Relaxed crystal structures

Eu2ZnN2 (I4/mmm), relaxed in r2SCAN:
{"group": "I4/mmm", "cell": {"a": 3.684, "c": 12.384}, "sites": [["Eu", "4e", 0, 0, 0.3458], ["Zn", "2a", 0, 0, 0], ["N", "4e", 0, 0, 0.1521]]}

Mg2MnN2 (I4/mmm), relaxed in r2SCAN:
{"group": "I4/mmm", "cell": {"a": 3.091, "c": 12.404}, "sites": [["Mg", "4e", 0, 0, 0.3269], ["Mn", "2a", 0, 0, 0], ["N", "4e", 0, 0, 0.1518]]}

V3N2 (I4/mmm), relaxed in PBE:
{"group": "I4/mmm", "cell": {"a": 2.886, "c": 11.984}, "sites": [["V", "4e", 0, 0, 0.3289], ["V", "2a", 0, 0, 0], ["N", "4e", 0, 0, 0.1616]]}

MnCr2N2 (I4/mmm), relaxed in r2SCAN:
{"group": "I4/mmm", "cell": {"a": 2.917, "c": 12.037}, "sites": [["Cr", "4e", 0, 0, 0.3345], ["Mn", "2a", 0, 0, 0], ["N", "4e", 0, 0, 0.1623]]}

LiMn2N2 (I4/mmm), relaxed in r2SCAN:
{"group": "I4/mmm", "cell": {"a": 2.925, "c": 12.238}, "sites": [["Mn", "4e", 0, 0, 0.3283], ["Li", "2a", 0, 0, 0], ["N", "4e", 0, 0, 0.1586]]}

LiCr2N2 (I4/mmm), relaxed in r2SCAN:
{"group": "I4/mmm", "cell": {"a": 2.899, "c": 11.998}, "sites": [["Cr", "4e", 0, 0, 0.3331], ["Li", "2a", 0, 0, 0], ["N", "4e", 0, 0, 0.1644]]}

Mg2ZnN2 (I4/mmm), relaxed in PBE:
{"group": "I4/mmm", "cell": {"a": 3.158, "c": 12.243}, "sites": [["Mg", "4e", 0, 0, 0.3278], ["Zn", "2a", 0, 0, 0], ["N", "4e", 0, 0, 0.1506]]}

Mg2NiN2 (I4/mmm), relaxed in PBE:
{"group": "I4/mmm", "cell": {"a": 3.132, "c": 11.744}, "sites": [["Mg", "4e", 0, 0, 0.3381], ["Ni", "2a", 0, 0, 0], ["N", "4e", 0, 0, 0.151]]}

MgMn2N2 (I4/mmm), relaxed in r2SCAN:
{"group": "I4/mmm", "cell": {"a": 2.966, "c": 12.789}, "sites": [["Mn", "4e", 0, 0, 0.3263], ["Mg", "2a", 0, 0, 0], ["N", "4e", 0, 0, 0.1632]]}
